Relaxed crystal structures

Cs2Ag3ZrF12 (C2), relaxed in r2SCAN:
{"group": "C2", "cell": {"a": 12.818, "b": 7.647, "c": 8.351, "beta": 120.65}, "sites": [["Cs", "4c", 0.1174, 0, 0.3283], ["Ag", "2a", 0, 0.5297, 0], ["Ag", "4c", 0.2469, 0.2917, 0.0048], ["Zr", "2b", 0, 0.5673, 0.5], ["F", "4c", 0.084, 0.5755, 0.3516], ["F", "4c", 0.1101, 0.7643, 0.6546], ["F", "4c", 0.1202, 0.387, 0.6682], ["F", "4c", 0.1273, 0.7276, 0.0728], ["F", "4c", 0.1287, 0.3306, 0.1065], ["F", "4c", 0.1733, 0.0407, 0.9383]]}

Ag3Fe3Ga2O3F12 (R32), relaxed in r2SCAN:
{"group": "R32", "cell": {"a": 5.677, "c": 33.214}, "sites": [["Ag", "3b", 0, 0, 0.5], ["Ag", "6c", 0, 0, 0.1406], ["Ga", "6c", 0, 0, 0.2418], ["Fe", "9d", 0.3341, 0, 0], ["O", "3a", 0, 0, 0], ["O", "6c", 0, 0, 0.3416], ["F", "18f", 0.3736, 0.0841, 0.0579], ["F", "18f", 0.421, 0.3738, 0.1243]]}

Ag3Fe3Sc2O3F12 (R32), relaxed in r2SCAN:
{"group": "R32", "cell": {"a": 5.726, "c": 34.831}, "sites": [["Ag", "3b", 0, 0, 0.5], ["Ag", "6c", 0, 0, 0.1118], ["Sc", "6c", 0, 0, 0.2409], ["Fe", "9d", 0.3328, 0, 0], ["O", "3a", 0, 0, 0], ["O", "6c", 0, 0, 0.3398], ["F", "18f", 0.361, 0.0718, 0.0554], ["F", "18f", 0.4066, 0.3823, 0.1229]]}

Ag3Fe3Al2O3F12 (R32), relaxed in r2SCAN:
{"group": "R32", "cell": {"a": 5.656, "c": 32.313}, "sites": [["Ag", "3b", 0, 0, 0.5], ["Ag", "6c", 0, 0, 0.1367], ["Al", "6c", 0, 0, 0.2408], ["Fe", "9d", 0.3349, 0, 0], ["O", "3a", 0, 0, 0], ["O", "6c", 0, 0, 0.3434], ["F", "18f", 0.3833, 0.0984, 0.0591], ["F", "18f", 0.4312, 0.3754, 0.1238]]}

Ag7Zn7Fe3GaO3F27 (P3), relaxed in r2SCAN:
{"group": "P3", "cell": {"a": 5.634, "c": 21.798}, "sites": [["Fe", "3d", 0.3337, 0.0018, 0.002], ["O", "1a", 0, 0, -0.003], ["O", "1c", "2/3", "1/3", 0.9857], ["O", "1b", "1/3", "2/3", 0.0108], ["Zn", "1c", "2/3", "1/3", 0.1441], ["Zn", "1b", "1/3", "2/3", 0.2415], ["Zn", "1a", 0, 0, 0.345], ["Zn", "1c", "2/3", "1/3", 0.4499], ["Zn", "1b", "1/3", "2/3", 0.5536], ["Zn", "1a", 0, 0, 0.6589], ["Zn", "1c", "2/3", "1/3", 0.7618], ["Ga", "1b", "1/3", "2/3", 0.8617], ["Ag", "1a", 0, 0, 0.1772], ["Ag", "1c", "2/3", "1/3", 0.2946], ["Ag", "1b", "1/3", "2/3", 0.3941], ["Ag", "1a", 0, 0, 0.4981], ["Ag", "1c", "2/3", "1/3", 0.6024], ["Ag", "1b", "1/3", "2/3", 0.7027], ["Ag", "1a", 0, 0, 0.8173], ["F", "3d", 0.3528, 0.0791, 0.0875], ["F", "3d", 0.5887, 0.0077, 0.1948], ["F", "3d", 0.0945, 0.3397, 0.2972], ["F", "3d", 0.9088, 0.6713, 0.4008], ["F", "3d", 0.429, 0.0046, 0.5049], ["F", "3d", 0.2409, 0.3365, 0.6088], ["F", "3d", 0.7654, 0.6705, 0.7135], ["F", "3d", 0.559, 0.9767, 0.8115], ["F", "3d", 0.2667, 0.9054, 0.9097]]}

Ag7Mg7Fe3AlO3F27 (P3), relaxed in r2SCAN:
{"group": "P3", "cell": {"a": 5.565, "c": 21.521}, "sites": [["Fe", "3d", 0.3345, 0.0023, 0.002], ["O", "1a", 0, 0, -0.0049], ["O", "1c", "2/3", "1/3", 0.982], ["O", "1b", "1/3", "2/3", 0.0138], ["Mg", "1c", "2/3", "1/3", 0.1447], ["Mg", "1b", "1/3", "2/3", 0.2426], ["Mg", "1a", 0, 0, 0.3467], ["Mg", "1c", "2/3", "1/3", 0.4515], ["Mg", "1b", "1/3", "2/3", 0.5552], ["Mg", "1a", 0, 0, 0.6608], ["Mg", "1c", "2/3", "1/3", 0.7642], ["Al", "1b", "1/3", "2/3", 0.8612], ["Ag", "1a", 0, 0, 0.1823], ["Ag", "1c", "2/3", "1/3", 0.2954], ["Ag", "1b", "1/3", "2/3", 0.3956], ["Ag", "1a", 0, 0, 0.5003], ["Ag", "1c", "2/3", "1/3", 0.6049], ["Ag", "1b", "1/3", "2/3", 0.7044], ["Ag", "1a", 0, 0, 0.8198], ["F", "3d", 0.3543, 0.0959, 0.0874], ["F", "3d", 0.5761, 0.0062, 0.1947], ["F", "3d", 0.1057, 0.3375, 0.2974], ["F", "3d", 0.8952, 0.6698, 0.4014], ["F", "3d", 0.4416, 0.0033, 0.5056], ["F", "3d", 0.2264, 0.3354, 0.6096], ["F", "3d", 0.7789, 0.6691, 0.7145], ["F", "3d", 0.5424, 0.9721, 0.813], ["F", "3d", 0.2552, 0.8853, 0.9086]]}

Ag11Mg11Fe3AlO3F39 (P1), relaxed in r2SCAN:
{"group": "P1", "cell": {"a": 5.549, "b": 5.55, "c": 30.683, "alpha": 85.08, "beta": 85.05, "gamma": 60.13}, "sites": [["Ag", "1a", 0, 0, 0], ["Ag", "1a", 0.0693, 0.0782, 0.7816], ["Ag", "1a", 0.1502, 0.1487, 0.561], ["Ag", "1a", 0.2197, 0.2283, 0.3351], ["Ag", "1a", 0.3037, 0.3118, 0.0783], ["Ag", "1a", 0.3838, 0.3808, 0.8553], ["Ag", "1a", 0.4527, 0.4621, 0.6348], ["Ag", "1a", 0.5289, 0.534, 0.4176], ["Ag", "1a", 0.6872, 0.694, 0.929], ["Ag", "1a", 0.7671, 0.7646, 0.7082], ["Ag", "1a", 0.8369, 0.8445, 0.4874], ["Mg", "1a", 0.0364, 0.0376, 0.8902], ["Mg", "1a", 0.1104, 0.114, 0.6699], ["Mg", "1a", 0.1853, 0.1895, 0.4487], ["Mg", "1a", 0.3436, 0.3471, 0.9641], ["Mg", "1a", 0.419, 0.4217, 0.7434], ["Mg", "1a", 0.4942, 0.4967, 0.5233], ["Mg", "1a", 0.6534, 0.6552, 0.0377], ["Mg", "1a", 0.7269, 0.7303, 0.8169], ["Mg", "1a", 0.802, 0.8058, 0.5965], ["Mg", "1a", 0.8769, 0.8791, 0.3758], ["Mg", "1a", 0.9621, 0.9672, 0.1069], ["Fe", "1a", 0.2637, 0.9335, 0.2076], ["Fe", "1a", 0.5997, 0.2629, 0.208], ["Fe", "1a", 0.934, 0.6014, 0.2072], ["Al", "1a", 0.5644, 0.57, 0.3073], ["O", "1a", 0.2579, 0.2696, 0.2131], ["O", "1a", 0.6057, 0.6012, 0.1997], ["O", "1a", 0.928, 0.9242, 0.2221], ["F", "1a", 0.002, 0.4698, 0.635], ["F", "1a", 0.0025, 0.5585, 0.0011], ["F", "1a", 0.0287, 0.6392, 0.147], ["F", "1a", 0.0594, 0.5306, 0.7762], ["F", "1a", 0.0942, 0.9755, 0.4109], ["F", "1a", 0.1235, 0.2609, 0.9262], ["F", "1a", 0.1582, 0.6991, 0.5616], ["F", "1a", 0.1886, 0.0271, 0.1478], ["F", "1a", 0.221, 0.7549, 0.7029], ["F", "1a", 0.2414, 0.6982, 0.9279], ["F", "1a", 0.2446, 0.6577, 0.3406], ["F", "1a", 0.2738, 0.4099, 0.4855], ["F", "1a", 0.2987, 0.7473, 0.071], ["F", "1a", 0.3371, 0.2, 0.7053], ["F", "1a", 0.3589, 0.876, 0.2735], ["F", "1a", 0.387, 0.8501, 0.4872], ["F", "1a", 0.391, 0.9332, 0.8553], ["F", "1a", 0.4422, 0.915, 0.6292], ["F", "1a", 0.4457, 0.9922, 0.9979], ["F", "1a", 0.5002, 0.3587, 0.2739], ["F", "1a", 0.5039, 0.6467, 0.7793], ["F", "1a", 0.5394, 0.0821, 0.4136], ["F", "1a", 0.5683, 0.4354, 0.9995], ["F", "1a", 0.6034, 0.1389, 0.5562], ["F", "1a", 0.6195, 0.0854, 0.7818], ["F", "1a", 0.6382, 0.1867, 0.1482], ["F", "1a", 0.645, 0.7714, 0.3419], ["F", "1a", 0.6799, 0.1436, 0.924], ["F", "1a", 0.7194, 0.585, 0.5584], ["F", "1a", 0.734, 0.8906, 0.0719], ["F", "1a", 0.7565, 0.2555, 0.3424], ["F", "1a", 0.7759, 0.3145, 0.7088], ["F", "1a", 0.8303, 0.295, 0.4832], ["F", "1a", 0.8356, 0.3725, 0.8502], ["F", "1a", 0.8739, 0.5008, 0.2749], ["F", "1a", 0.8782, 0.3097, 0.073], ["F", "1a", 0.887, 0.0309, 0.6324], ["F", "1a", 0.9526, 0.817, 0.8523], ["F", "1a", 0.9848, 0.5264, 0.4097]]}

Ag7Mg7Fe3AlO3F27 (P3), relaxed in r2SCAN+U:
{"group": "P3", "cell": {"a": 5.577, "c": 21.49}, "sites": [["Fe", "3d", 0.3346, 0.0024, 0.002], ["O", "1a", 0, 0, -0.0054], ["O", "1c", "2/3", "1/3", 0.9814], ["O", "1b", "1/3", "2/3", 0.0145], ["Mg", "1c", "2/3", "1/3", 0.1449], ["Mg", "1b", "1/3", "2/3", 0.2427], ["Mg", "1a", 0, 0, 0.3468], ["Mg", "1c", "2/3", "1/3", 0.4515], ["Mg", "1b", "1/3", "2/3", 0.5551], ["Mg", "1a", 0, 0, 0.6607], ["Mg", "1c", "2/3", "1/3", 0.764], ["Al", "1b", "1/3", "2/3", 0.8609], ["Ag", "1a", 0, 0, 0.1828], ["Ag", "1c", "2/3", "1/3", 0.2954], ["Ag", "1b", "1/3", "2/3", 0.3956], ["Ag", "1a", 0, 0, 0.5003], ["Ag", "1c", "2/3", "1/3", 0.6047], ["Ag", "1b", "1/3", "2/3", 0.7042], ["Ag", "1a", 0, 0, 0.8195], ["F", "3d", 0.3542, 0.1006, 0.0874], ["F", "3d", 0.5756, 0.0063, 0.1949], ["F", "3d", 0.1057, 0.3375, 0.2976], ["F", "3d", 0.8953, 0.6699, 0.4015], ["F", "3d", 0.4415, 0.0034, 0.5056], ["F", "3d", 0.2265, 0.3354, 0.6096], ["F", "3d", 0.7791, 0.6691, 0.7144], ["F", "3d", 0.5423, 0.9718, 0.8128], ["F", "3d", 0.255, 0.8841, 0.9085]]}

Ag11Mg11Fe3AlO3F39 (P3), relaxed in r2SCAN:
{"group": "P3", "cell": {"a": 5.409, "c": 31.409}, "sites": [["Fe", "1c", "2/3", "1/3", 0.0031], ["Fe", "1b", "1/3", "2/3", 0.0006], ["Fe", "1a", 0, 0, 0.0528], ["O", "3d", 0.3261, -0.0092, 0.0263], ["Mg", "1c", "2/3", "1/3", 0.1315], ["Mg", "1b", "1/3", "2/3", 0.2054], ["Mg", "1a", 0, 0, 0.2787], ["Mg", "1c", "2/3", "1/3", 0.3519], ["Mg", "1b", "1/3", "2/3", 0.4252], ["Mg", "1a", 0, 0, 0.4985], ["Mg", "1c", "2/3", "1/3", 0.5717], ["Mg", "1b", "1/3", "2/3", 0.6448], ["Mg", "1a", 0, 0, 0.7184], ["Mg", "1c", "2/3", "1/3", 0.7929], ["Al", "1b", "1/3", "2/3", 0.8628], ["Mg", "1a", 0, 0, 0.9292], ["Ag", "1b", "1/3", "2/3", 0.097], ["Ag", "1a", 0, 0, 0.1684], ["Ag", "1c", "2/3", "1/3", 0.2409], ["Ag", "1b", "1/3", "2/3", 0.3144], ["Ag", "1a", 0, 0, 0.3876], ["Ag", "1c", "2/3", "1/3", 0.4609], ["Ag", "1b", "1/3", "2/3", 0.5341], ["Ag", "1a", 0, 0, 0.6074], ["Ag", "1c", "2/3", "1/3", 0.6814], ["Ag", "1b", "1/3", "2/3", 0.7519], ["Ag", "1a", 0, 0, 0.8251], ["F", "3d", 0.9112, 0.6844, 0.0979], ["F", "3d", 0.4455, 0.0015, 0.1691], ["F", "3d", 0.224, 0.3342, 0.2424], ["F", "3d", 0.7764, 0.6675, 0.3157], ["F", "3d", 0.5578, 0.0009, 0.3889], ["F", "3d", 0.1097, 0.3342, 0.4622], ["F", "3d", 0.8912, 0.6675, 0.5355], ["F", "3d", 0.4433, 0.0011, 0.6087], ["F", "3d", 0.2226, 0.3342, 0.682], ["F", "3d", 0.7831, 0.6663, 0.7555], ["F", "3d", 0.5315, 0.9759, 0.8263], ["F", "3d", 0.1189, 0.3422, 0.8915], ["F", "3d", 0.6624, 0.0144, 0.9633]]}

Ag11Mg11Fe3AlO3F39 (R3), relaxed in r2SCAN:
{"group": "R3", "cell": {"a": 5.554, "c": 91.972}, "sites": [["Fe", "9b", 0.3345, 0.0026, 0.0007], ["O", "3a", 0, 0, 0.9993], ["O", "3a", 0, 0, 0.6634], ["O", "3a", 0, 0, 0.3363], ["Mg", "3a", 0, 0, 0.7008], ["Mg", "3a", 0, 0, 0.3905], ["Mg", "3a", 0, 0, 0.0816], ["Mg", "3a", 0, 0, 0.7729], ["Mg", "3a", 0, 0, 0.464], ["Mg", "3a", 0, 0, 0.1551], ["Mg", "3a", 0, 0, 0.8462], ["Mg", "3a", 0, 0, 0.5373], ["Mg", "3a", 0, 0, 0.2286], ["Mg", "3a", 0, 0, 0.9199], ["Al", "3a", 0, 0, 0.6102], ["Mg", "3a", 0, 0, 0.3005], ["Ag", "3a", 0, 0, 0.0422], ["Ag", "3a", 0, 0, 0.7359], ["Ag", "3a", 0, 0, 0.4262], ["Ag", "3a", 0, 0, 0.1173], ["Ag", "3a", 0, 0, 0.8085], ["Ag", "3a", 0, 0, 0.4996], ["Ag", "3a", 0, 0, 0.1907], ["Ag", "3a", 0, 0, 0.8819], ["Ag", "3a", 0, 0, 0.5726], ["Ag", "3a", 0, 0, 0.264], ["Ag", "3a", 0, 0, 0.9624], ["F", "9b", 0.3538, 0.0872, 0.021], ["F", "9b", 0.5775, 0.0074, 0.0461], ["F", "9b", 0.1065, 0.3389, 0.0702], ["F", "9b", 0.8953, 0.6709, 0.0946], ["F", "9b", 0.442, 0.0042, 0.1191], ["F", "9b", 0.2289, 0.3375, 0.1436], ["F", "9b", 0.7754, 0.6709, 0.1681], ["F", "9b", 0.562, 0.0045, 0.1925], ["F", "9b", 0.111, 0.3375, 0.217], ["F", "9b", 0.8859, 0.6703, 0.2415], ["F", "9b", 0.4461, 0.9759, 0.265], ["F", "9b", 0.2199, 0.3468, 0.2869], ["F", "9b", 0.9501, 0.2587, 0.3121]]}
